Relaxed structures from a DFT study of interstitial H near the interface of HfO2/SiO2 on Si(001)

They can include metastable forms and reference structures, such as a clean host or a free molecule. Learned potentials proposed many of the starting structures, and made any amorphous part.

A periodic cell (H5Hf33O130Si122, charge +1), relaxed in r2SCAN:
290
Lattice="10.8885 0 0 0 10.8885 0 1.0762 -0.3654 37.9438" pbc="T T T"
O 2.851 2.751 0.148
O 8.314 8.135 0.202
Si 4.033 3.874 0.278
Si 9.46 9.287 0.254
Si 1.588 1.753 0.41
Si 2.003 7.065 0.366
Si 4.101 9.408 0.407
Si 7.198 6.989 0.487
Si 7.512 1.817 0.557
Si 9.182 3.6 0.594
Si 0.241 8.166 1.533
Si 2.824 0.071 1.604
Si 5.675 2.8 1.643
Si 8.485 0.041 1.707
Si 3.029 5.483 1.713
Si 5.63 8.215 1.734
Si 0.098 2.785 1.847
Si 8.307 5.403 1.79
Si 4.269 1.397 2.966
Si 9.783 6.815 2.988
Si 1.527 9.55 2.99
Si 7.032 9.594 3.037
Si 1.559 4.179 3.062
Si 4.34 6.825 3.121
Si 9.781 1.316 3.188
Si 6.924 4.122 3.151
Si 5.626 0.047 4.375
Si 8.345 2.726 4.435
Si 2.926 2.758 4.366
Si 0.211 5.511 4.432
Si 2.909 8.21 4.379
Si 8.401 8.187 4.359
Si 0.254 -0.032 4.485
Si 5.643 5.487 4.526
Si 1.604 1.393 5.781
Si 6.976 1.382 5.776
Si 4.247 4.101 5.794
Si 9.728 4.115 5.768
Si 1.565 6.866 5.776
Si 7.055 6.857 5.797
Si 9.73 9.518 5.788
Si 4.281 9.564 5.756
Si 8.355 0.015 7.108
Si 5.63 2.749 7.132
Si 0.209 2.751 7.122
Si 2.906 5.492 7.128
Si 5.658 8.21 7.13
Si 2.947 0.038 7.155
Si 8.388 5.472 7.16
Si 11.089 8.18 7.157
Si 4.309 1.4 8.521
Si 9.71 1.384 8.466
Si 1.555 4.136 8.484
Si 6.99 4.103 8.494
Si 4.29 6.83 8.487
Si 9.738 6.833 8.536
Si 1.565 9.548 8.495
Si 7.02 9.565 8.502
Si 11.05 0.005 9.82
Si 8.336 2.723 9.845
Si 2.945 2.805 9.832
Si 5.685 0.041 9.869
Si 5.641 5.467 9.862
Si 11.094 5.466 9.879
Si 2.949 8.201 9.854
Si 8.361 8.201 9.882
Si 1.561 1.393 11.071
Si 9.674 4.104 11.182
Si 1.581 6.842 11.216
Si 6.981 6.836 11.228
Si 4.346 9.555 11.205
Si 7.018 1.376 11.288
Si 4.302 4.127 11.271
Si 9.696 9.577 11.264
Si 2.958 0.104 12.414
Si 11.049 2.674 12.415
Si 5.65 2.734 12.65
Si 2.959 5.542 12.616
Si 8.336 5.472 12.574
Si 5.673 8.201 12.64
Si 11.115 8.222 12.559
Si 8.317 -0.011 12.716
Si 1.54 4.017 13.703
Si 1.661 9.633 13.767
Si 9.807 1.349 13.938
Si 9.718 6.879 13.898
Si 4.27 1.323 13.951
Si 6.962 4.148 14.015
Si 4.247 6.945 14.066
Si 6.988 9.499 14.176
Si 11.026 5.308 14.98
Si 2.622 2.519 15.106
Si 0.555 0.191 15.209
Si 8.622 2.932 15.153
Si 3.27 8.793 15.246
Si 5.829 5.784 15.338
Si 5.086 10.418 15.27
Si 8.232 7.862 15.475
O 1.557 1.404 15.656
O 9.766 4.239 15.729
O 7.091 6.731 15.774
H 0.862 5.852 16.148
O 3.038 3.361 16.428
O 8.197 2.212 16.541
H 9.418 4.747 16.498
O 11.185 10.241 16.595
H 5.361 -0.034 16.669
O 5.099 5.431 16.747
O 2.485 8.659 16.709
O 8.914 8.082 16.959
Si 1.275 9.353 17.569
O 6.508 3.598 17.875
O 10.001 5.867 17.944
Si 2.602 3.378 17.99
Si 7.86 2.729 18.052
O 1.081 3.996 18.123
Si 5.321 4.669 18.151
Si 9.782 7.484 18.205
O 11.232 8.197 18.218
O 9.252 3.48 18.49
O 2.672 1.882 18.564
O 3.847 4.192 18.662
Si 10.528 4.5 18.725
O 1.937 10.254 18.731
O 7.425 1.524 18.992
O 5.951 5.592 19.314
Si 2.063 0.764 19.554
O 9.014 7.703 19.632
O 0.568 1.306 19.91
O 6.662 10.083 19.99
Si 7.529 0.55 20.279
O 10.719 4.814 20.265
O 9.131 0.281 20.418
Si 6.392 5.207 20.834
O 2.936 0.594 20.891
Si 10.382 1.052 21.07
O 7.835 4.536 21.069
Si 9.204 7.998 21.233
Hf 5.993 8.823 21.343
O 5.288 4.173 21.452
O 6.396 6.682 21.524
O 10.384 8.96 21.554
O 7.088 1.216 21.668
O 3.255 5.77 21.67
O 10.024 2.442 21.897
Hf 9.699 4.478 21.888
O 4.14 8.243 21.858
O 9.317 6.597 22.096
O 7.87 8.597 22.053
O 2.859 3.154 22.179
Si 3.89 4.381 22.21
O 1.547 7.704 22.159
O 11.012 0.289 22.351
Si 3.015 7.2 22.374
O 5.38 10.303 22.594
Hf 3.155 1.051 22.813
Hf 0.688 9.242 23.127
O 11.294 4.83 23.161
O 2.575 9.968 23.292
Hf 7.583 6.676 23.36
Hf 6.579 0.867 23.564
O 4.908 1.981 23.601
O 1.582 1.826 23.734
O 6.475 5.041 23.825
O 3.838 4.622 23.863
Hf 10.432 1.547 23.986
O 8.408 2.006 24.014
O 8.862 4.882 23.953
O 3.352 7.232 24.048
O 5.878 7.652 24.037
Hf 4.427 9.221 24.149
Hf 1.845 3.841 24.191
O 11.464 7.842 24.666
O 10.633 10.61 24.747
Hf 10.433 6.05 24.756
O 8.738 7.477 24.805
O 6.215 10.169 24.909
Hf 7.496 3.627 25.027
Hf 5.039 5.948 24.992
O 3.71 0.353 25.056
O 11 3.089 25.27
O 1.383 5.496 25.48
O 6.584 1.692 25.562
Hf 4.542 2.218 25.742
O 2.715 3.022 25.908
O 5.584 4.032 25.928
Hf 2.156 7.334 26.024
O 3.714 8.791 26.044
O 6.7 6.289 26.325
O 3.761 6.043 26.515
O 8.596 9.787 26.536
O 9.79 6.008 26.623
Hf 6.81 -0.233 26.781
Hf 8.296 7.607 26.805
Hf 10.515 10.433 26.807
O 1.449 0.79 26.855
O 7.994 3.776 26.913
O 1.277 9.133 26.877
Hf 3.011 10.49 26.92
O 9.917 1.468 27.038
Hf 0.934 2.729 27.176
O 4.689 0.897 27.357
O 6.494 8.824 27.569
Hf 6.507 4.934 27.902
O 9.97 7.962 28.031
O 1.945 6.919 28.079
O 7.262 1.148 28.204
O 10.385 3.928 28.213
O 2.24 3.803 28.328
Hf 8.872 2.509 28.39
O 4.905 3.676 28.446
Hf 3.375 5.484 28.503
O 8.018 6.192 28.556
Hf 9.951 5.868 28.768
O 5.222 6.399 28.855
O 2.765 9.739 28.875
O 10.616 10.349 28.884
Hf 0.832 8.527 28.989
Hf 5.594 1.896 29.217
O 0.919 1.882 29.351
O 7.296 3.489 29.411
Hf 5.76 8.34 29.402
O 5.405 10.498 29.664
O 3.724 1.523 29.903
O 11.067 6.951 30.122
Hf 2.349 2.983 30.213
O 9.274 1.898 30.282
O 2.903 5.125 30.387
O 7.375 8.216 30.379
Hf 3.602 10.379 30.53
Hf 10.894 0.505 30.597
O 9.531 4.686 30.746
O 4.396 8.486 30.896
O 0.915 9.378 30.894
O 5.845 2.52 31.244
Hf 7.922 3.263 31.405
O 1.937 0.878 31.61
O 1.047 3.706 31.66
Si 7.704 8.419 31.949
Si 10.57 4.523 31.965
O 3.494 3.395 32.079
O 7.063 4.944 32.082
Hf 11.158 7.884 32.149
O 9.166 7.857 32.211
O 9.873 0.108 32.284
O 2.388 7.228 32.265
O 7.454 9.967 32.318
Si 4.824 2.613 32.519
Hf 2.509 5.201 32.468
O 7.8 1.723 32.635
O 11.229 5.832 32.632
O 3.2 9.854 32.703
O 6.492 7.606 32.765
Si 8.399 0.262 32.927
O 4.253 1.13 32.889
Si 2.737 0.491 32.999
O 4.714 5.959 32.952
Hf 4.048 7.969 32.967
O 9.748 3.611 33.068
Si 6.364 5.953 33.099
O 5.434 3.329 33.852
O 11.189 8.736 33.938
O 1.915 0.794 34.32
O 2.424 5.214 34.43
O 7.174 5.849 34.513
O 8.252 0.082 34.551
Si 9.969 3.456 34.728
O 3.403 7.634 34.824
O 11.495 2.9 35.072
O 9.246 7.483 35.249
O 8.775 2.529 35.262
O 3.476 2.555 35.336
O 9.628 4.93 35.285
Si 1.943 1.975 35.442
Si 5.103 2.812 35.378
Si 2.429 6.47 35.446
Si 10.743 8.154 35.366
O 6.186 1.585 35.531
Si 8.474 6.075 35.473
Si 7.8 1.259 35.56
O 11.811 6.999 35.743
O 5.429 3.823 36.62
O 10.794 9.243 36.605
O 1.849 1.289 36.911
O 2.86 5.902 36.911
O 7.855 6.01 36.977
O 8.148 0.797 37.062
H 5.828 9.615 37.143
H 10.75 3.663 37.214
O 4.095 7.906 37.88

A periodic cell (H5Hf33O130Si122, net moment 1 μB), relaxed in r2SCAN:
290
Lattice="10.8885 0 0 0 10.8885 0 1.0762 -0.3654 37.9438" pbc="T T T"
O 2.822 2.758 0.13
O 8.28 8.143 0.178
Si 9.431 9.291 0.246
Si 4.006 3.878 0.274
Si 1.563 1.757 0.406
Si 1.969 7.067 0.364
Si 4.06 9.411 0.386
Si 7.169 6.994 0.476
Si 7.482 1.823 0.553
Si 9.148 3.605 0.582
Si 0.205 8.167 1.524
Si 2.792 0.074 1.593
Si 5.642 2.802 1.635
Si 8.453 0.045 1.694
Si 2.998 5.487 1.704
Si 5.591 8.22 1.708
Si 0.065 2.791 1.831
Si 8.273 5.409 1.777
Si 4.232 1.402 2.953
Si 1.522 4.186 3.044
Si 9.743 6.82 2.977
Si 1.489 9.557 2.976
Si 6.989 9.601 3.01
Si 6.889 4.131 3.139
Si 4.305 6.835 3.105
Si 9.746 1.323 3.172
Si 2.884 2.764 4.346
Si 8.351 8.196 4.332
Si 5.587 0.05 4.355
Si 8.308 2.731 4.418
Si 0.173 5.513 4.413
Si 2.869 8.215 4.362
Si 0.213 -0.025 4.47
Si 5.602 5.497 4.509
Si 9.691 4.119 5.748
Si 4.238 9.572 5.736
Si 1.559 1.404 5.761
Si 6.933 1.387 5.753
Si 4.201 4.109 5.769
Si 1.521 6.871 5.755
Si 7.007 6.875 5.774
Si 9.676 9.526 5.758
Si 2.9 0.047 7.126
Si 8.309 0.022 7.087
Si 5.584 2.755 7.101
Si 11.056 2.757 7.111
Si 2.859 5.495 7.107
Si 8.343 5.485 7.118
Si 5.607 8.223 7.117
Si 11.027 8.181 7.119
Si 9.662 1.389 8.448
Si 6.948 4.121 8.44
Si 1.495 9.558 8.44
Si 4.258 1.411 8.49
Si 1.512 4.146 8.475
Si 4.234 6.835 8.465
Si 9.684 6.832 8.505
Si 6.972 9.582 8.485
Si 11.002 -0.001 9.793
Si 5.632 0.068 9.844
Si 2.905 2.81 9.818
Si 8.291 2.759 9.8
Si 5.603 5.466 9.817
Si 2.85 8.204 9.797
Si 8.308 8.197 9.85
Si 11.031 5.471 9.862
Si 1.502 1.4 11.043
Si 4.245 9.562 11.113
Si 6.962 1.445 11.239
Si 4.279 4.138 11.242
Si 9.627 4.105 11.176
Si 6.933 6.826 11.192
Si 1.492 6.865 11.199
Si 9.646 9.561 11.231
Si 2.908 0.11 12.373
Si 10.996 2.657 12.412
Si 2.895 5.542 12.54
Si 5.539 8.183 12.516
Si 8.261 0.021 12.598
Si 8.292 5.483 12.569
Si 11.033 8.222 12.6
Si 5.639 2.798 12.674
Si 1.528 4.025 13.646
Si 1.61 9.655 13.747
Si 4.236 1.33 13.9
Si 9.713 1.315 13.903
Si 9.692 6.8 13.946
Si 6.814 9.569 13.881
Si 4.135 6.946 13.994
Si 6.984 4.197 14.076
Si 10.962 5.14 15.019
Si 2.596 2.528 15.054
Si 0.503 0.219 15.18
Si 8.713 2.967 15.185
Si 3.221 8.807 15.202
Si 5.054 10.41 15.189
Si 5.772 5.914 15.282
O 1.5 1.446 15.612
O 9.937 3.982 15.626
O 6.777 7.21 15.567
Si 8.373 6.998 15.884
H 0.828 5.779 16.124
O 3.085 3.338 16.381
H 8.385 5.601 16.381
O 8.206 2.198 16.537
H 5.418 -0.064 16.574
O 11.179 10.286 16.593
O 2.454 8.678 16.681
O 5.204 5.511 16.756
O 8.902 7.917 17.129
Si 1.282 9.412 17.557
Si 2.676 3.379 17.948
O 6.549 3.599 17.906
Si 7.918 2.739 18.034
O 1.153 3.945 18.117
Si 5.389 4.699 18.13
O 10.234 5.913 18.14
O 11.244 8.324 18.314
Si 9.879 7.472 18.353
O 9.297 3.482 18.511
O 2.792 1.902 18.57
O 3.903 4.23 18.607
Si 10.608 4.448 18.724
O 2 10.307 18.696
O 7.499 1.54 19.013
O 5.999 5.607 19.327
Si 2.143 0.796 19.538
O 9.071 7.697 19.759
O 0.654 1.35 19.922
O 6.761 10.077 20.018
Si 7.614 0.562 20.283
O 10.811 4.642 20.305
O 9.219 0.289 20.443
Si 6.43 5.202 20.839
O 3.008 0.595 20.883
Si 10.475 1.059 21.079
O 7.877 4.546 21.105
Si 9.237 7.99 21.341
Hf 6.052 8.81 21.337
O 5.319 4.171 21.457
O 6.432 6.668 21.554
O 7.159 1.207 21.685
O 3.282 5.767 21.686
O 10.376 8.99 21.683
Hf 9.749 4.457 21.887
O 4.199 8.232 21.903
O 10.07 2.413 21.954
O 7.885 8.567 22.136
O 2.884 3.149 22.179
Si 3.919 4.373 22.21
O 9.381 6.58 22.183
O 1.592 7.724 22.161
O 11.152 0.305 22.347
Si 3.052 7.198 22.389
O 5.448 10.276 22.599
Hf 3.183 1.05 22.801
O 11.323 4.821 23.189
Hf 0.751 9.254 23.168
O 2.647 9.967 23.306
Hf 7.602 6.634 23.393
Hf 6.622 0.852 23.563
O 4.939 1.955 23.598
O 1.64 1.829 23.776
O 6.494 5 23.85
O 3.87 4.601 23.87
Hf 10.479 1.548 23.982
O 8.448 1.982 24.049
O 8.886 4.858 24.005
O 3.375 7.214 24.066
O 5.906 7.612 24.089
Hf 1.88 3.84 24.211
Hf 4.479 9.2 24.153
O 11.5 7.836 24.685
O 10.671 10.605 24.748
Hf 10.456 6.045 24.762
O 8.758 7.462 24.831
O 6.253 10.151 24.917
Hf 7.53 3.604 25.049
Hf 5.061 5.919 25.014
O 3.749 0.344 25.088
O 11.029 3.074 25.285
O 1.404 5.488 25.502
O 6.606 1.672 25.573
Hf 4.565 2.2 25.742
O 2.747 3.022 25.935
O 5.611 4.011 25.963
Hf 2.185 7.324 26.038
O 3.741 8.78 26.053
O 6.725 6.271 26.348
O 3.783 6.027 26.534
O 8.627 9.776 26.548
O 9.817 6 26.638
Hf 6.846 -0.239 26.783
Hf 8.319 7.592 26.819
Hf 10.545 10.427 26.81
O 1.477 0.78 26.866
O 8.018 3.761 26.939
O 1.303 9.126 26.89
Hf 3.043 10.481 26.927
O 9.942 1.456 27.053
Hf 0.958 2.718 27.184
O 4.71 0.902 27.38
O 6.512 8.823 27.578
Hf 6.528 4.92 27.92
O 9.992 7.951 28.047
O 1.972 6.914 28.096
O 7.284 1.135 28.219
O 10.408 3.914 28.227
O 2.253 3.798 28.344
Hf 8.896 2.496 28.402
O 4.917 3.682 28.483
Hf 3.4 5.473 28.519
O 8.042 6.176 28.573
Hf 9.974 5.854 28.773
O 5.241 6.396 28.871
O 2.788 9.729 28.888
O 10.636 10.34 28.889
Hf 0.853 8.516 28.997
Hf 5.609 1.885 29.223
O 0.933 1.869 29.361
O 7.311 3.469 29.424
Hf 5.769 8.338 29.405
O 5.421 10.496 29.683
O 3.736 1.516 29.914
O 11.088 6.938 30.132
Hf 2.36 2.974 30.22
O 9.292 1.888 30.298
O 2.912 5.119 30.401
O 7.386 8.209 30.378
Hf 3.617 10.375 30.541
Hf 10.906 0.493 30.603
O 9.539 4.677 30.748
O 4.408 8.48 30.906
O 0.924 9.367 30.903
O 5.851 2.51 31.254
Hf 7.931 3.251 31.413
O 1.947 0.866 31.616
O 1.051 3.695 31.667
Si 7.71 8.404 31.948
Si 10.574 4.513 31.968
O 3.496 3.383 32.087
O 7.064 4.935 32.075
Hf 11.162 7.872 32.15
O 9.169 7.839 32.209
O 9.88 0.093 32.291
O 2.39 7.219 32.27
O 7.461 9.952 32.322
Si 4.828 2.604 32.523
Hf 2.511 5.191 32.473
O 7.804 1.707 32.637
O 11.232 5.82 32.639
O 3.207 9.844 32.715
O 6.495 7.593 32.761
Si 8.405 0.247 32.931
O 4.258 1.12 32.896
O 4.714 5.948 32.95
Si 2.742 0.481 33.006
Hf 4.05 7.959 32.97
O 9.742 3.602 33.065
Si 6.364 5.94 33.093
O 5.433 3.328 33.853
O 11.184 8.736 33.933
O 1.909 0.785 34.318
O 2.424 5.205 34.433
O 7.171 5.835 34.505
O 8.248 0.071 34.554
Si 9.96 3.448 34.727
O 3.402 7.623 34.825
O 11.486 2.894 35.061
O 9.238 7.476 35.234
O 3.466 2.55 35.324
O 8.762 2.523 35.254
O 9.621 4.925 35.279
Si 1.933 1.969 35.438
Si 5.092 2.809 35.377
Si 2.42 6.463 35.446
Si 10.733 8.152 35.359
O 6.174 1.578 35.522
Si 8.467 6.069 35.467
Si 7.787 1.252 35.556
O 11.802 6.996 35.73
O 5.415 3.821 36.615
O 10.778 9.241 36.594
O 1.831 1.284 36.901
O 2.836 5.892 36.911
O 7.838 6.006 36.963
O 8.128 0.794 37.056
H 5.779 9.617 37.116
H 10.712 3.662 37.197
O 4.048 7.913 37.862

A periodic cell (H5Hf33O130Si122, charge -1), relaxed in r2SCAN:
290
Lattice="10.8885 0 0 0 10.8885 0 1.0762 -0.3654 37.9438" pbc="T T T"
O 2.862 2.717 0.133
O 8.322 8.104 0.181
Si 9.469 9.256 0.245
Si 4.042 3.842 0.275
Si 1.599 1.721 0.407
Si 2.01 7.033 0.358
Si 4.11 9.373 0.406
Si 7.206 6.961 0.48
Si 7.518 1.782 0.552
Si 9.189 3.562 0.59
Si 0.248 8.132 1.524
Si 2.832 0.036 1.599
Si 5.682 2.764 1.638
Si 8.491 0.005 1.7
Si 3.034 5.449 1.706
Si 5.639 8.18 1.732
Si 0.107 2.749 1.844
Si 8.315 5.371 1.776
Si 4.278 1.361 2.963
Si 9.79 6.778 2.981
Si 1.535 9.514 2.983
Si 7.04 9.558 3.035
Si 1.567 4.143 3.06
Si 6.935 4.088 3.14
Si 4.347 6.788 3.117
Si 9.787 1.279 3.184
Si 5.633 0.01 4.374
Si 2.934 2.72 4.364
Si 8.351 2.692 4.43
Si 0.217 5.474 4.429
Si 8.409 8.147 4.356
Si 2.915 8.173 4.375
Si 5.653 5.446 4.517
Si 0.262 10.818 4.48
Si 6.982 1.349 5.773
Si 1.612 1.351 5.777
Si 4.261 4.061 5.788
Si 9.736 4.075 5.766
Si 1.571 6.829 5.774
Si 7.063 6.814 5.792
Si 4.287 9.525 5.755
Si 9.74 9.479 5.783
Si 8.366 -0.019 7.098
Si 0.217 2.708 7.118
Si 5.632 2.705 7.138
Si 2.922 5.454 7.116
Si 5.664 8.166 7.123
Si 2.951 -0.003 7.157
Si 8.395 5.43 7.16
Si 0.207 8.142 7.159
Si 9.722 1.339 8.467
Si 4.309 1.353 8.534
Si 1.578 4.092 8.466
Si 6.998 4.058 8.493
Si 4.295 6.791 8.487
Si 9.746 6.791 8.537
Si 1.569 9.509 8.502
Si 7.029 9.527 8.481
Si 11.055 -0.038 9.837
Si 8.347 2.675 9.843
Si 2.938 2.76 9.844
Si 5.692 -0.021 9.862
Si 5.646 5.423 9.855
Si 11.128 5.421 9.855
Si 2.95 8.159 9.861
Si 8.365 8.176 9.87
Si 1.546 1.36 11.105
Si 9.722 4.056 11.145
Si 1.59 6.793 11.224
Si 6.982 6.813 11.202
Si 4.352 9.504 11.217
Si 7.03 1.302 11.274
Si 4.308 4.082 11.268
Si 9.702 9.527 11.282
Si 2.976 0.073 12.424
Si 11.018 2.626 12.466
Si 8.407 5.471 12.472
Si 5.678 2.679 12.611
Si 2.967 5.492 12.625
Si 11.111 8.156 12.579
Si 8.318 -0.069 12.739
Si 5.652 8.122 12.661
Si 1.512 4.016 13.706
Si 7.086 4.112 13.823
Si 1.666 9.585 13.753
Si 9.723 6.802 13.928
Si 4.288 1.309 13.959
Si 9.722 1.33 14.016
Si 4.256 6.85 14.127
Si 6.972 9.421 14.178
Si 2.612 2.515 15.084
Si 10.94 5.182 15.07
Si 0.54 0.172 15.159
Si 8.651 3.046 15.233
Si 5.912 5.558 15.219
Si 3.261 8.739 15.255
Si 5.078 10.372 15.259
Si 8.186 7.758 15.484
O 1.584 1.348 15.597
O 9.831 4.11 15.682
O 7.052 6.623 15.772
H 0.847 5.822 16.141
O 2.963 3.372 16.395
O 5.434 4.587 16.399
O 7.921 2.523 16.583
O 11.153 10.246 16.555
H 5.369 -0.088 16.656
O 2.445 8.662 16.706
O 8.865 8.066 16.959
H 4.828 6.471 17.512
Si 1.252 9.401 17.549
Si 2.646 3.504 17.974
Si 5.272 5.113 18.03
O 10.047 5.944 17.998
Si 7.783 2.979 18.148
O 1.099 4.05 18.121
Si 9.763 7.521 18.214
O 11.178 8.314 18.265
O 6.608 4.02 18.414
O 2.744 2.016 18.612
O 9.303 3.48 18.566
O 3.84 4.404 18.565
Si 10.538 4.543 18.683
O 1.952 10.36 18.65
O 7.387 1.635 18.967
O 5.785 5.945 19.443
Si 2.092 0.853 19.5
O 8.98 7.742 19.651
O 0.594 1.369 19.885
O 6.687 10.136 19.952
Si 7.523 0.635 20.209
O 10.753 4.854 20.251
O 9.13 0.354 20.371
Si 6.366 5.275 20.78
O 2.942 0.61 20.854
Si 10.391 1.104 21.018
O 7.836 4.645 21.078
Si 9.195 8.026 21.24
Hf 6.022 8.799 21.231
O 5.313 4.195 21.446
O 7.093 1.256 21.637
O 6.396 6.693 21.644
O 10.376 8.994 21.558
O 3.248 5.777 21.675
Hf 9.703 4.524 21.813
O 10.03 2.474 21.889
O 4.185 8.251 21.94
O 7.855 8.63 22.04
O 9.345 6.642 22.141
O 1.574 7.745 22.129
O 2.862 3.173 22.157
Si 3.912 4.389 22.18
O 11.029 0.326 22.301
Si 3.025 7.205 22.373
O 5.456 10.259 22.545
Hf 3.143 1.068 22.758
O 11.291 4.852 23.148
Hf 0.704 9.275 23.093
O 2.594 9.995 23.268
Hf 7.573 6.642 23.362
Hf 6.591 0.863 23.502
O 4.906 1.958 23.559
O 1.589 1.849 23.712
Hf 10.435 1.575 23.922
O 3.855 4.606 23.851
O 6.475 5.004 23.863
O 8.414 2.003 24.004
O 8.863 4.89 23.97
O 3.34 7.213 24.051
O 5.885 7.616 24.132
Hf 4.469 9.193 24.087
Hf 1.847 3.863 24.152
O 11.475 7.867 24.636
Hf 10.433 6.075 24.715
O 10.643 10.64 24.714
O 8.738 7.494 24.807
O 6.214 10.171 24.882
Hf 7.513 3.618 25.026
Hf 5.036 5.925 25.003
O 3.707 0.366 25.056
O 11.002 3.094 25.246
O 6.58 1.689 25.531
O 1.378 5.511 25.46
Hf 4.538 2.214 25.687
O 2.716 3.037 25.886
O 5.588 4.018 25.973
Hf 2.158 7.348 25.992
O 3.711 8.799 26.006
O 6.709 6.279 26.351
O 3.753 6.047 26.519
O 8.608 9.797 26.519
O 9.797 6.018 26.605
Hf 6.825 -0.219 26.736
O 1.458 0.8 26.848
Hf 8.298 7.604 26.782
Hf 10.529 10.449 26.764
O 8 3.77 26.924
O 1.277 9.143 26.858
Hf 3.029 10.498 26.88
O 9.928 1.477 27.029
Hf 0.941 2.74 27.13
O 4.687 0.927 27.346
O 6.493 8.847 27.552
Hf 6.51 4.929 27.908
O 9.969 7.963 28.024
O 1.934 6.924 28.063
O 7.263 1.151 28.185
O 10.395 3.926 28.201
O 2.238 3.812 28.31
Hf 8.881 2.508 28.375
O 4.895 3.704 28.504
Hf 3.375 5.496 28.49
O 8.033 6.173 28.567
Hf 9.964 5.871 28.734
O 5.218 6.418 28.853
O 2.777 9.731 28.852
O 10.624 10.355 28.861
Hf 0.833 8.531 28.96
Hf 5.591 1.893 29.195
O 0.924 1.885 29.355
O 7.298 3.472 29.411
Hf 5.759 8.357 29.377
O 5.398 10.505 29.661
O 3.722 1.52 29.898
O 11.068 6.955 30.111
Hf 2.359 2.99 30.185
O 9.276 1.884 30.275
O 2.883 5.139 30.378
O 7.375 8.226 30.359
Hf 3.589 10.375 30.511
Hf 10.899 0.503 30.572
O 9.54 4.662 30.746
O 4.402 8.489 30.89
O 0.933 9.375 30.875
O 5.857 2.494 31.242
Hf 7.931 3.247 31.388
O 1.943 0.862 31.606
O 1.062 3.692 31.66
Si 7.71 8.416 31.926
Si 10.581 4.506 31.96
O 3.515 3.4 32.055
O 7.071 4.931 32.071
Hf 11.164 7.876 32.117
O 9.171 7.855 32.19
O 9.886 0.092 32.271
O 2.393 7.224 32.257
O 7.46 9.962 32.309
Hf 2.514 5.194 32.449
Si 4.832 2.606 32.508
O 7.819 1.716 32.637
O 11.236 5.823 32.617
O 6.505 7.597 32.748
O 3.209 9.846 32.706
Si 8.415 0.251 32.915
O 4.25 1.132 32.896
O 4.725 5.954 32.937
Hf 4.054 7.963 32.947
Si 2.741 0.482 32.992
O 9.769 3.596 33.072
Si 6.375 5.945 33.082
O 5.438 3.319 33.846
O 11.193 8.719 33.92
O 1.917 0.781 34.314
O 2.438 5.2 34.415
O 8.269 0.064 34.54
O 7.183 5.84 34.499
Si 9.983 3.441 34.728
O 3.417 7.62 34.813
O 11.508 2.887 35.076
O 9.255 7.465 35.236
O 3.485 2.536 35.332
O 8.789 2.51 35.261
O 9.634 4.913 35.286
Si 10.754 8.136 35.348
Si 1.953 1.956 35.441
Si 5.112 2.793 35.369
Si 2.443 6.454 35.43
Si 7.813 1.239 35.55
O 6.199 1.566 35.514
Si 8.48 6.06 35.464
O 11.823 6.981 35.724
O 5.441 3.796 36.616
O 10.803 9.218 36.594
O 1.86 1.261 36.904
O 2.868 5.879 36.894
O 8.156 0.77 37.05
O 7.854 5.994 36.963
H 5.837 9.579 37.139
H 10.755 3.616 37.206
O 4.106 7.871 37.872
